Relaxed structures from a DFT study of Co substituting for Si at the coincidence interface of B20 CoSi(001) with two sheets of graphene

They can include metastable forms and reference structures, such as a clean host or a free molecule. Learned potentials proposed many of the starting structures, and made any amorphous part.

A periodic cell (64 Co and 64 Si atoms), relaxed in r2SCAN+rVV10:
128
Lattice="0 8.7481 8.7481 8.7481 0 8.7481 8.7481 8.7481 0" pbc="T T T"
Co 0.637 0.637 0.638
Co 5.011 5.012 0.638
Co 3.736 2.825 1.55
Co 8.11 7.199 1.55
Co 1.549 3.737 2.825
Co 5.923 3.736 2.825
Co 5.923 8.11 2.825
Co 10.297 8.11 2.826
Si 5.058 5.877 2.871
Si 9.432 10.251 2.871
Co 2.824 1.55 3.737
Si 3.69 3.69 3.69
Co 2.825 5.923 3.737
Co 7.198 5.923 3.737
Si 8.064 8.064 3.691
Co 7.198 10.298 3.737
Co 5.011 0.638 5.012
Co 0.637 5.012 5.012
Co 5.011 5.012 5.012
Co 9.385 5.012 5.012
Co 5.011 9.386 5.012
Co 9.386 9.386 5.012
Si 5.877 2.871 5.058
Si 5.877 7.245 5.058
Si 10.251 7.245 5.059
Si 10.251 11.619 5.059
Co 3.736 2.825 5.924
Co 8.11 2.824 5.924
Si 2.871 5.058 5.878
Si 7.245 5.058 5.878
Co 3.736 7.199 5.924
Co 8.11 7.199 5.924
Co 12.484 7.199 5.924
Si 7.245 9.432 5.878
Si 11.619 9.432 5.878
Co 8.11 11.573 5.923
Co 5.923 3.737 7.199
Co 10.297 3.736 7.199
Si 5.058 5.877 7.245
Si 9.432 5.877 7.245
Co 1.549 8.11 7.199
Co 5.923 8.111 7.199
Co 10.297 8.111 7.199
Co 14.671 8.11 7.199
Si 5.058 10.252 7.245
Si 9.432 10.252 7.245
Si 13.806 10.251 7.245
Co 5.923 12.485 7.199
Co 10.297 12.485 7.199
Si 9.432 14.625 7.245
Co 7.198 1.55 8.111
Si 8.064 3.69 8.065
Co 2.824 5.923 8.111
Co 7.198 5.924 8.111
Co 11.573 5.923 8.111
Si 3.69 8.064 8.065
Si 8.064 8.064 8.065
Si 12.438 8.064 8.065
Co 2.824 10.297 8.111
Co 7.198 10.297 8.111
Co 11.573 10.298 8.111
Si 8.064 12.438 8.065
Si 12.438 12.439 8.065
Co 7.199 14.671 8.111
Si 10.251 2.871 9.432
Co 5.011 5.012 9.386
Co 9.386 5.012 9.386
Si 5.877 7.245 9.432
Si 10.251 7.245 9.432
Si 14.625 7.245 9.433
Co 5.011 9.386 9.386
Co 9.386 9.386 9.386
Co 13.76 9.386 9.386
Si 5.877 11.619 9.432
Si 10.251 11.619 9.432
Si 14.625 11.619 9.433
Co 9.386 13.76 9.386
Si 10.251 15.993 9.433
Co 8.11 2.825 10.298
Si 7.245 5.058 10.252
Si 11.619 5.058 10.252
Co 3.736 7.199 10.298
Co 8.11 7.199 10.298
Co 12.484 7.199 10.298
Si 2.87 9.432 10.252
Si 7.245 9.432 10.252
Si 11.619 9.432 10.252
Si 15.993 9.432 10.252
Co 8.11 11.573 10.298
Co 12.484 11.573 10.298
Si 7.245 13.806 10.252
Si 11.619 13.806 10.252
Si 9.432 5.877 11.619
Co 5.923 8.111 11.573
Co 10.297 8.111 11.573
Si 5.058 10.251 11.619
Si 9.432 10.251 11.619
Si 13.806 10.251 11.62
Co 10.297 12.484 11.573
Co 14.671 12.484 11.574
Si 9.431 14.625 11.619
Si 13.806 14.625 11.62
Si 8.064 8.064 12.439
Si 12.438 8.064 12.439
Si 8.064 12.438 12.439
Si 12.438 12.438 12.439
Si 16.812 12.438 12.439
Si 12.438 16.812 12.439
Co 7.199 5.923 12.485
Co 7.199 10.297 12.485
Co 11.573 10.297 12.485
Co 11.572 14.672 12.485
Si 10.251 7.245 13.806
Co 9.385 9.386 13.76
Si 10.251 11.619 13.806
Si 14.625 11.619 13.807
Co 13.759 13.76 13.761
Si 14.625 15.993 13.807
Si 7.245 9.432 14.626
Si 11.619 9.432 14.626
Si 11.618 13.806 14.626
Si 15.993 13.806 14.626
Co 8.11 7.199 14.672
Co 12.484 11.573 14.672
Si 9.432 10.251 15.993
Si 13.806 14.625 15.994
Si 12.438 12.438 16.813
Si 16.812 16.812 16.813

A periodic cell (65 Co and 63 Si atoms, net moment 4.9 μB), relaxed in r2SCAN+rVV10:
128
Lattice="0 8.7481 8.7481 8.7481 0 8.7481 8.7481 8.7481 0" pbc="T T T"
Co 0.625 0.627 0.628
Co 5.012 4.997 0.635
Co 3.711 2.791 1.5
Co 8.11 7.198 1.549
Co 1.499 3.715 2.794
Co 5.99 3.744 2.783
Co 5.918 8.102 2.826
Co 10.287 8.1 2.82
Si 5.03 5.822 2.901
Si 9.414 10.237 2.861
Co 2.793 1.505 3.713
Co 3.719 3.733 3.718
Co 7.203 5.927 3.739
Co 2.792 5.978 3.743
Si 8.059 8.062 3.693
Co 7.194 10.293 3.736
Co 4.996 0.637 5.014
Si 5.824 2.903 5.027
Co 0.637 5.013 5
Co 9.388 5.014 5.018
Co 5.016 9.389 5.015
Co 9.391 9.38 5.006
Si 10.305 11.644 5.026
Co 5.071 5.073 5.084
Si 10.254 7.244 5.061
Si 5.889 7.254 5.07
Si 2.895 5.039 5.845
Co 8.102 2.824 5.92
Si 7.255 5.069 5.892
Co 3.733 7.206 5.927
Co 8.121 7.206 5.932
Co 12.482 7.193 5.93
Si 7.253 9.438 5.878
Si 11.612 9.423 5.882
Co 8.131 11.576 5.913
Co 3.745 2.791 5.985
Co 5.926 3.738 7.204
Co 10.292 3.735 7.196
Co 1.546 8.114 7.199
Co 5.929 8.123 7.207
Co 10.3 8.105 7.21
Co 14.669 8.105 7.202
Si 5.059 10.255 7.243
Si 9.44 10.252 7.238
Co 5.929 12.484 7.192
Co 10.307 12.489 7.19
Si 9.436 14.624 7.234
Si 5.067 5.893 7.26
Si 9.437 5.878 7.255
Si 13.813 10.242 7.257
Co 7.196 1.549 8.113
Si 8.061 3.692 8.061
Co 2.822 5.921 8.106
Co 7.205 5.93 8.125
Co 11.575 5.913 8.133
Si 3.69 8.061 8.063
Si 8.067 8.069 8.07
Si 12.437 8.054 8.074
Co 2.817 10.289 8.102
Co 7.207 10.301 8.105
Co 11.565 10.293 8.122
Si 8.072 12.438 8.054
Si 12.439 12.442 8.078
Co 7.2 14.671 8.105
Si 10.234 2.86 9.416
Co 5.012 5.017 9.391
Co 9.378 5.006 9.393
Si 10.25 7.236 9.442
Si 14.622 7.232 9.44
Si 5.876 7.255 9.44
Co 5.003 9.394 9.38
Co 9.384 9.386 9.389
Co 13.757 9.378 9.392
Si 5.88 11.613 9.42
Si 10.254 11.621 9.432
Si 14.621 11.62 9.434
Co 9.389 13.758 9.38
Si 10.248 15.987 9.426
Si 2.859 9.414 10.238
Si 7.255 13.817 10.241
Co 8.098 2.818 10.289
Si 11.643 5.023 10.3
Si 7.241 5.061 10.256
Co 3.734 7.196 10.294
Co 8.102 7.209 10.303
Co 12.489 7.187 10.312
Si 7.233 9.442 10.253
Si 11.62 9.43 10.257
Si 15.984 9.425 10.252
Co 8.12 11.564 10.296
Co 12.485 11.572 10.301
Si 11.618 13.807 10.251
Si 9.418 5.881 11.615
Co 5.909 8.135 11.577
Co 10.294 8.117 11.569
Si 13.805 10.249 11.62
Si 5.018 10.313 11.65
Si 9.43 10.254 11.623
Co 10.299 12.486 11.574
Co 14.668 12.486 11.575
Si 9.431 14.623 11.621
Si 13.804 14.632 11.621
Si 8.051 8.074 12.439
Si 12.442 8.076 12.441
Si 8.077 12.44 12.443
Si 12.438 12.439 12.44
Si 16.805 12.434 12.437
Si 12.434 16.808 12.435
Co 7.19 5.93 12.485
Co 7.185 10.312 12.491
Co 11.571 10.299 12.487
Co 11.572 14.671 12.487
Si 10.239 7.256 13.817
Co 9.375 9.39 13.758
Si 10.248 11.62 13.808
Si 14.629 11.62 13.806
Co 13.758 13.76 13.76
Si 14.619 15.998 13.806
Si 7.229 9.44 14.624
Si 11.618 9.433 14.623
Si 11.618 13.806 14.631
Si 15.995 13.806 14.621
Co 8.103 7.201 14.671
Co 12.484 11.573 14.67
Si 9.422 10.251 15.988
Si 13.805 14.621 15.996
Si 12.434 12.436 16.804
Si 16.806 16.809 16.809

A periodic cell (60 C, 49 Co and 47 Si atoms, net moment 6 μB), relaxed in r2SCAN+rVV10 with the first 46 atoms held:
156
Lattice="8.7486 0 0 0 8.7486 0 1.9064 1.4703 21.3063" pbc="T T T"
C 3.593 1.201 15.536
C 2.238 1.596 15.544
C 1.842 2.95 15.548
C 3.99 8.596 15.549
C 5.925 1.786 15.564
C 4.571 2.179 15.555
C 8.259 2.369 15.584
C 6.903 2.764 15.576
C 9.238 3.348 15.565
C 4.177 3.535 15.566
C 2.821 3.928 15.556
C 6.508 4.119 15.555
C 5.155 4.514 15.559
C 8.843 4.702 15.559
C 7.488 5.097 15.554
C 2.426 5.284 15.564
C 9.821 5.679 15.573
C 4.761 5.868 15.554
C 3.407 6.262 15.568
C 7.092 6.451 15.572
C 5.738 6.847 15.556
C 9.427 7.034 15.595
C 8.072 7.43 15.605
C 3.01 7.617 15.573
C 1.655 8.012 15.579
C 5.343 8.201 15.555
C 7.677 8.786 15.586
C 6.32 9.18 15.57
C 10.008 9.366 15.568
C 8.655 9.762 15.577
Co 3.533 2.921 18.769
Co 7.903 2.899 18.754
Si 2.714 5.113 18.761
Si 7.092 5.099 18.757
Co 3.523 7.294 18.759
Co 7.903 7.28 18.751
Si 2.715 9.491 18.763
Si 7.088 9.472 18.757
Si 5.713 2.848 19.347
Si 10.085 2.848 19.347
Si 5.711 7.226 19.334
Si 10.083 7.224 19.342
Co 4.876 5.074 19.565
Co 9.248 5.068 19.566
Co 4.873 9.445 19.571
Co 9.249 9.444 19.57
Co 3.855 0.468 0.436
Co 8.229 0.469 0.437
Si 2.967 2.707 0.376
Si 7.341 2.707 0.377
Co 3.855 4.843 0.434
Co 8.229 4.842 0.434
Si 2.967 7.08 0.376
Si 7.341 7.08 0.377
Co 1.658 1.389 1.72
Co 6.033 1.39 1.719
Co 1.658 5.764 1.717
Co 6.031 5.764 1.718
Si 0.791 3.533 1.774
Si 5.163 3.534 1.772
Si 0.791 7.908 1.774
Si 5.164 7.907 1.775
Si 3.797 1.343 2.579
Si 8.175 1.344 2.579
Co 2.927 3.579 2.627
Co 7.302 3.584 2.628
Si 3.798 5.72 2.578
Si 8.174 5.72 2.572
Co 2.927 7.954 2.629
Co 7.303 7.955 2.627
Si 5.982 0.522 3.949
Co 0.743 2.661 3.911
Co 5.109 2.665 3.901
Co 0.743 7.03 3.905
Co 5.114 7.041 3.91
Si 1.615 0.524 3.96
Si 1.614 4.897 3.952
Si 5.98 4.901 3.952
Co 3.847 0.475 4.822
Co 8.227 0.487 4.818
Si 2.979 2.706 4.767
Si 7.353 2.715 4.754
Co 3.839 4.858 4.812
Co 8.223 4.85 4.819
Si 2.982 7.088 4.768
Si 7.355 7.086 4.754
Co 1.676 1.395 6.112
Co 6.039 1.418 6.064
Si 5.146 3.554 6.148
Co 1.673 5.774 6.091
Co 6.051 5.774 6.085
Si 0.792 7.906 6.148
Si 0.784 3.532 6.156
Si 5.168 7.932 6.192
Co 7.333 7.916 6.938
Si 3.833 1.326 6.987
Si 8.129 1.334 6.979
Co 2.905 3.567 6.974
Co 7.271 3.588 6.961
Si 3.795 5.707 6.965
Si 8.179 5.707 6.96
Co 2.912 7.947 6.992
Co 0.744 2.631 8.248
Co 5.119 2.686 8.264
Co 0.761 7.011 8.255
Co 5.109 6.993 8.256
Co 6.035 9.252 8.443
Si 1.624 4.859 8.532
Si 6.003 4.877 8.549
Si 1.628 9.238 8.51
Si 7.326 2.635 9.095
Si 2.96 2.665 9.116
Co 3.807 4.813 9.103
Co 8.191 4.803 9.087
Si 2.958 6.989 9.111
Si 7.32 6.994 9.059
Co 3.806 9.196 9.131
Co 8.208 9.152 9.128
C 3.531 1.117 12.282
C 7.218 1.306 12.308
C 5.864 1.701 12.296
C 9.551 1.89 12.294
C 8.197 2.285 12.31
C 3.136 2.472 12.286
C 1.781 2.868 12.28
C 5.468 3.054 12.298
C 4.115 3.449 12.287
C 7.8 3.639 12.296
C 6.446 4.034 12.303
C 1.386 4.222 12.272
C 8.78 4.617 12.271
C 3.719 4.804 12.27
C 2.363 5.2 12.274
C 6.051 5.387 12.297
C 4.698 5.784 12.288
C 8.384 5.973 12.28
C 7.029 6.367 12.294
C 1.968 6.554 12.288
C 9.363 6.95 12.285
C 4.302 7.137 12.303
C 2.948 7.532 12.301
C 6.633 7.721 12.296
C 5.28 8.115 12.295
C 8.968 8.304 12.289
C 7.613 8.7 12.294
C 2.552 8.887 12.293
C 1.198 9.284 12.293
C 4.886 9.47 12.28
Si 3.52 2.004 20.88
Si 7.894 1.999 20.877
Co 7.008 4.149 20.868
Co 2.632 4.155 20.87
Si 3.521 6.379 20.875
Si 7.894 6.376 20.873
Co 2.631 8.528 20.87
Co 7.007 8.523 20.868

A periodic cell (60 C, 49 Co and 47 Si atoms, net moment 5.7 μB), relaxed in r2SCAN+rVV10 with the first 46 atoms held:
156
Lattice="8.7486 0 0 0 8.7486 0 1.9064 1.4703 21.3063" pbc="T T T"
C 3.593 1.201 15.536
C 2.238 1.596 15.544
C 1.842 2.95 15.548
C 3.99 8.596 15.549
C 5.925 1.786 15.564
C 4.571 2.179 15.555
C 8.259 2.369 15.584
C 6.903 2.764 15.576
C 9.238 3.348 15.565
C 4.177 3.535 15.566
C 2.821 3.928 15.556
C 6.508 4.119 15.555
C 5.155 4.514 15.559
C 8.843 4.702 15.559
C 7.488 5.097 15.554
C 2.426 5.284 15.564
C 9.821 5.679 15.573
C 4.761 5.868 15.554
C 3.407 6.262 15.568
C 7.092 6.451 15.572
C 5.738 6.847 15.556
C 9.427 7.034 15.595
C 8.072 7.43 15.605
C 3.01 7.617 15.573
C 1.655 8.012 15.579
C 5.343 8.201 15.555
C 7.677 8.786 15.586
C 6.32 9.18 15.57
C 10.008 9.366 15.568
C 8.655 9.762 15.577
Co 3.533 2.921 18.769
Co 7.903 2.899 18.754
Si 2.714 5.113 18.761
Si 7.092 5.099 18.757
Co 3.523 7.294 18.759
Co 7.903 7.28 18.751
Si 2.715 9.491 18.763
Si 7.088 9.472 18.757
Si 5.713 2.848 19.347
Si 10.085 2.848 19.347
Si 5.711 7.226 19.334
Si 10.083 7.224 19.342
Co 4.876 5.074 19.565
Co 9.248 5.068 19.566
Co 4.873 9.445 19.571
Co 9.249 9.444 19.57
Co 3.854 0.469 0.436
Co 8.228 0.469 0.436
Si 2.966 2.708 0.375
Si 7.34 2.707 0.377
Co 3.855 4.842 0.434
Co 8.228 4.843 0.434
Si 2.966 7.08 0.377
Si 7.341 7.08 0.377
Co 1.657 1.391 1.717
Co 6.029 1.39 1.718
Co 1.657 5.763 1.718
Co 6.031 5.764 1.718
Si 0.789 3.535 1.774
Si 5.162 3.533 1.774
Si 0.789 7.906 1.774
Si 5.162 7.908 1.772
Si 3.796 1.346 2.579
Si 8.172 1.346 2.575
Co 2.926 3.581 2.628
Co 7.301 3.581 2.627
Si 3.796 5.718 2.578
Si 8.173 5.718 2.578
Co 2.925 7.953 2.628
Co 7.3 7.957 2.628
Co 0.742 2.66 3.903
Co 5.111 2.667 3.909
Si 5.98 4.897 3.949
Co 0.741 7.033 3.91
Co 5.106 7.04 3.901
Si 1.611 0.523 3.952
Si 5.979 0.527 3.953
Si 1.613 4.899 3.96
Co 3.835 0.484 4.81
Co 8.221 0.477 4.812
Si 2.978 2.714 4.767
Si 7.353 2.71 4.754
Co 3.846 4.849 4.822
Co 8.224 4.862 4.817
Si 2.976 7.081 4.768
Si 7.351 7.09 4.756
Co 1.67 1.399 6.09
Co 6.041 1.401 6.085
Si 0.788 3.532 6.146
Co 1.672 5.771 6.112
Co 6.035 5.793 6.063
Si 5.144 7.929 6.148
Si 5.164 3.557 6.192
Si 0.778 7.907 6.155
Co 7.329 3.547 6.936
Si 3.792 1.337 6.961
Si 8.172 1.332 6.953
Co 2.905 3.575 6.991
Si 3.83 5.698 6.99
Si 8.125 5.709 6.982
Co 2.901 7.941 6.974
Co 7.27 7.955 6.963
Co 0.754 2.634 8.252
Co 5.102 2.623 8.257
Co 0.741 7.008 8.252
Co 5.111 7.06 8.263
Co 6.039 4.881 8.447
Si 1.628 4.862 8.515
Si 1.613 9.235 8.522
Si 5.991 9.254 8.528
Si 2.953 2.617 9.111
Si 7.315 2.623 9.051
Co 3.804 4.816 9.138
Co 8.213 4.779 9.137
Si 2.956 7.038 9.115
Si 7.317 7.006 9.098
Co 3.798 9.192 9.092
Co 8.174 9.175 9.079
C 3.559 1.119 12.286
C 7.246 1.309 12.303
C 5.891 1.704 12.291
C 9.579 1.892 12.294
C 8.225 2.287 12.306
C 3.164 2.474 12.284
C 1.808 2.87 12.279
C 5.496 3.057 12.295
C 4.143 3.452 12.281
C 7.828 3.641 12.295
C 6.473 4.037 12.306
C 1.414 4.224 12.27
C 8.807 4.62 12.272
C 3.747 4.807 12.265
C 2.391 5.202 12.271
C 6.079 5.39 12.307
C 4.726 5.787 12.291
C 8.412 5.976 12.287
C 7.057 6.369 12.306
C 1.996 6.557 12.291
C 9.391 6.953 12.291
C 4.33 7.14 12.307
C 2.976 7.535 12.307
C 6.662 7.723 12.303
C 5.308 8.117 12.3
C 8.996 8.307 12.295
C 7.641 8.703 12.297
C 2.579 8.89 12.301
C 1.226 9.286 12.298
C 4.914 9.472 12.281
Si 3.519 2.003 20.879
Si 7.894 1.999 20.877
Co 7.007 4.15 20.868
Co 2.631 4.155 20.87
Si 3.52 6.379 20.876
Si 7.894 6.375 20.873
Co 2.631 8.527 20.87
Co 7.006 8.523 20.868

A periodic cell (60 C, 49 Co and 47 Si atoms, net moment 6.1 μB), relaxed in r2SCAN+rVV10 with the first 46 atoms held:
156
Lattice="8.7486 0 0 0 8.7486 0 1.9064 1.4703 21.3063" pbc="T T T"
C 3.593 1.201 15.536
C 2.238 1.596 15.544
C 1.842 2.95 15.548
C 3.99 8.596 15.549
C 5.925 1.786 15.564
C 4.571 2.179 15.555
C 8.259 2.369 15.584
C 6.903 2.764 15.576
C 9.238 3.348 15.565
C 4.177 3.535 15.566
C 2.821 3.928 15.556
C 6.508 4.119 15.555
C 5.155 4.514 15.559
C 8.843 4.702 15.559
C 7.488 5.097 15.554
C 2.426 5.284 15.564
C 9.821 5.679 15.573
C 4.761 5.868 15.554
C 3.407 6.262 15.568
C 7.092 6.451 15.572
C 5.738 6.847 15.556
C 9.427 7.034 15.595
C 8.072 7.43 15.605
C 3.01 7.617 15.573
C 1.655 8.012 15.579
C 5.343 8.201 15.555
C 7.677 8.786 15.586
C 6.32 9.18 15.57
C 10.008 9.366 15.568
C 8.655 9.762 15.577
Co 3.533 2.921 18.769
Co 7.903 2.899 18.754
Si 2.714 5.113 18.761
Si 7.092 5.099 18.757
Co 3.523 7.294 18.759
Co 7.903 7.28 18.751
Si 2.715 9.491 18.763
Si 7.088 9.472 18.757
Si 5.713 2.848 19.347
Si 10.085 2.848 19.347
Si 5.711 7.226 19.334
Si 10.083 7.224 19.342
Co 4.876 5.074 19.565
Co 9.248 5.068 19.566
Co 4.873 9.445 19.571
Co 9.249 9.444 19.57
Co 3.855 0.468 0.436
Co 8.229 0.468 0.438
Si 2.967 2.707 0.375
Si 7.341 2.706 0.378
Co 3.856 4.841 0.433
Co 8.228 4.843 0.435
Si 2.967 7.08 0.376
Si 7.341 7.079 0.377
Co 1.659 1.391 1.721
Co 6.032 1.386 1.719
Co 1.657 5.764 1.719
Co 6.032 5.762 1.715
Si 0.789 3.534 1.772
Si 5.165 3.53 1.774
Si 0.79 7.907 1.776
Si 5.165 7.906 1.774
Si 3.801 1.343 2.58
Si 8.172 1.342 2.579
Co 2.928 3.583 2.628
Co 7.301 3.577 2.628
Si 3.8 5.719 2.572
Si 8.172 5.719 2.579
Co 2.93 7.954 2.627
Co 7.301 7.953 2.63
Co 0.735 2.664 3.901
Co 5.117 2.66 3.911
Co 0.74 7.04 3.911
Co 5.117 7.028 3.906
Si 1.608 0.52 3.95
Si 5.989 0.522 3.961
Si 1.606 4.899 3.952
Si 5.988 4.895 3.952
Co 3.852 0.486 4.82
Co 8.222 0.472 4.821
Si 2.978 2.714 4.755
Si 7.353 2.703 4.766
Co 3.849 4.85 4.823
Co 8.214 4.855 4.811
Si 2.981 7.086 4.756
Si 7.357 7.085 4.768
Co 1.667 1.416 6.065
Co 6.05 1.393 6.113
Si 0.773 3.55 6.148
Co 1.679 5.772 6.085
Co 6.046 5.772 6.091
Si 5.166 7.905 6.149
Si 5.159 3.531 6.156
Si 0.794 7.93 6.195
Co 2.959 7.918 6.942
Si 3.754 1.336 6.984
Si 8.209 1.318 6.986
Co 2.898 3.591 6.964
Co 7.28 3.561 6.973
Si 3.805 5.708 6.966
Si 8.17 5.702 6.962
Co 7.284 7.94 6.991
Co 5.12 2.636 8.25
Co 0.748 2.677 8.261
Co 5.135 7.012 8.259
Co 9.486 6.985 8.254
Si 1.633 4.874 8.55
Si 5.997 4.857 8.534
Si 6.003 9.238 8.506
Co 1.669 9.25 8.456
Si 2.953 2.645 9.105
Si 7.339 2.648 9.107
Co 3.814 4.812 9.102
Co 8.187 4.797 9.089
Si 2.946 7.006 9.066
Si 7.334 6.97 9.108
Co 3.843 9.171 9.14
Co 8.178 9.172 9.123
C 3.535 1.14 12.27
C 7.223 1.329 12.31
C 5.869 1.724 12.288
C 9.556 1.913 12.301
C 8.202 2.308 12.321
C 3.14 2.495 12.274
C 1.785 2.891 12.282
C 5.473 3.078 12.289
C 4.12 3.472 12.27
C 7.805 3.662 12.311
C 6.45 4.057 12.307
C 1.39 4.245 12.276
C 8.784 4.641 12.286
C 3.723 4.827 12.254
C 2.367 5.223 12.265
C 6.056 5.41 12.299
C 4.702 5.807 12.278
C 8.389 5.996 12.291
C 7.033 6.39 12.303
C 1.972 6.577 12.279
C 9.367 6.973 12.287
C 4.307 7.16 12.291
C 2.952 7.555 12.287
C 6.638 7.744 12.298
C 5.285 8.138 12.288
C 8.972 8.328 12.291
C 7.617 8.723 12.298
C 2.556 8.91 12.284
C 1.203 9.307 12.292
C 4.891 9.493 12.267
Si 3.52 2.004 20.88
Si 7.895 1.998 20.877
Co 7.008 4.148 20.868
Co 2.632 4.155 20.87
Si 3.52 6.379 20.876
Si 7.895 6.374 20.873
Co 2.631 8.528 20.871
Co 7.006 8.523 20.868

A periodic cell (60 C, 49 Co and 47 Si atoms, net moment 5.2 μB), relaxed in r2SCAN+rVV10 with the first 46 atoms held:
156
Lattice="8.7486 0 0 0 8.7486 0 1.9064 1.4703 21.3063" pbc="T T T"
C 3.593 1.201 15.536
C 2.238 1.596 15.544
C 1.842 2.95 15.548
C 3.99 8.596 15.549
C 5.925 1.786 15.564
C 4.571 2.179 15.555
C 8.259 2.369 15.584
C 6.903 2.764 15.576
C 9.238 3.348 15.565
C 4.177 3.535 15.566
C 2.821 3.928 15.556
C 6.508 4.119 15.555
C 5.155 4.514 15.559
C 8.843 4.702 15.559
C 7.488 5.097 15.554
C 2.426 5.284 15.564
C 9.821 5.679 15.573
C 4.761 5.868 15.554
C 3.407 6.262 15.568
C 7.092 6.451 15.572
C 5.738 6.847 15.556
C 9.427 7.034 15.595
C 8.072 7.43 15.605
C 3.01 7.617 15.573
C 1.655 8.012 15.579
C 5.343 8.201 15.555
C 7.677 8.786 15.586
C 6.32 9.18 15.57
C 10.008 9.366 15.568
C 8.655 9.762 15.577
Co 3.533 2.921 18.769
Co 7.903 2.899 18.754
Si 2.714 5.113 18.761
Si 7.092 5.099 18.757
Co 3.523 7.294 18.759
Co 7.903 7.28 18.751
Si 2.715 9.491 18.763
Si 7.088 9.472 18.757
Si 5.713 2.848 19.347
Si 10.085 2.848 19.347
Si 5.711 7.226 19.334
Si 10.083 7.224 19.342
Co 4.876 5.074 19.565
Co 9.248 5.068 19.566
Co 4.873 9.445 19.571
Co 9.249 9.444 19.57
Co 3.855 0.467 0.436
Co 8.228 0.469 0.438
Si 2.966 2.707 0.376
Si 7.341 2.707 0.378
Co 3.855 4.841 0.435
Co 8.229 4.842 0.436
Si 2.967 7.08 0.378
Si 7.341 7.079 0.378
Co 1.656 1.391 1.721
Co 6.032 1.388 1.717
Co 1.657 5.764 1.72
Co 6.031 5.761 1.718
Si 0.788 3.533 1.777
Si 5.164 3.532 1.775
Si 0.789 7.908 1.774
Si 5.163 7.904 1.775
Si 3.798 1.344 2.577
Si 8.172 1.345 2.58
Co 2.926 3.579 2.63
Co 7.301 3.58 2.632
Si 3.798 5.716 2.58
Si 8.171 5.715 2.58
Co 2.927 7.954 2.629
Co 7.299 7.951 2.631
Co 0.736 2.665 3.914
Co 5.115 2.66 3.905
Co 0.731 7.038 3.904
Co 5.116 7.03 3.91
Si 1.608 0.526 3.955
Si 5.985 0.522 3.953
Si 1.607 4.896 3.953
Si 5.986 4.896 3.962
Co 3.849 0.476 4.811
Co 8.211 0.482 4.812
Si 2.98 2.709 4.763
Si 7.351 2.712 4.771
Co 8.222 4.845 4.826
Co 3.849 4.863 4.82
Si 2.979 7.09 4.761
Si 7.35 7.078 4.77
Co 1.664 1.396 6.088
Co 6.041 1.396 6.093
Co 1.656 5.795 6.068
Co 6.043 5.769 6.114
Si 0.77 7.928 6.149
Si 5.157 3.53 6.15
Si 0.789 3.556 6.207
Si 5.15 7.906 6.157
Co 2.955 3.548 6.947
Si 3.799 1.335 6.955
Si 8.164 1.329 6.963
Co 7.274 3.568 6.99
Si 3.748 5.708 6.992
Si 8.199 5.693 6.99
Co 7.274 7.931 6.976
Co 2.899 7.956 6.97
Co 5.129 2.638 8.261
Co 9.472 2.609 8.264
Co 5.116 7.008 8.256
Co 0.743 7.051 8.263
Co 1.682 4.891 8.45
Si 6.005 4.863 8.521
Si 1.62 9.249 8.535
Si 5.987 9.234 8.516
Si 2.937 2.634 9.066
Si 7.33 2.596 9.109
Co 8.195 4.785 9.122
Si 2.951 7.018 9.108
Si 7.333 7.014 9.116
Co 3.803 9.193 9.095
Co 8.171 9.168 9.088
Co 3.844 4.788 9.164
C 3.548 1.137 12.283
C 7.236 1.327 12.325
C 5.882 1.722 12.299
C 9.569 1.91 12.313
C 8.216 2.305 12.33
C 3.153 2.492 12.284
C 1.799 2.888 12.291
C 5.487 3.075 12.295
C 4.133 3.47 12.275
C 7.819 3.659 12.313
C 6.464 4.055 12.31
C 1.404 4.243 12.287
C 8.798 4.638 12.291
C 3.736 4.825 12.264
C 2.38 5.221 12.285
C 6.069 5.408 12.305
C 4.716 5.805 12.289
C 8.403 5.994 12.305
C 7.047 6.388 12.314
C 1.986 6.575 12.307
C 9.381 6.971 12.313
C 4.321 7.158 12.308
C 2.966 7.553 12.312
C 6.652 7.742 12.315
C 5.299 8.136 12.303
C 8.986 8.325 12.317
C 7.631 8.721 12.32
C 2.569 8.908 12.306
C 1.216 9.305 12.314
C 4.904 9.491 12.282
Si 3.52 2.004 20.881
Si 7.894 1.998 20.877
Co 7.007 4.149 20.868
Co 2.631 4.155 20.871
Si 3.52 6.379 20.877
Si 7.894 6.375 20.874
Co 2.631 8.528 20.87
Co 7.006 8.522 20.868
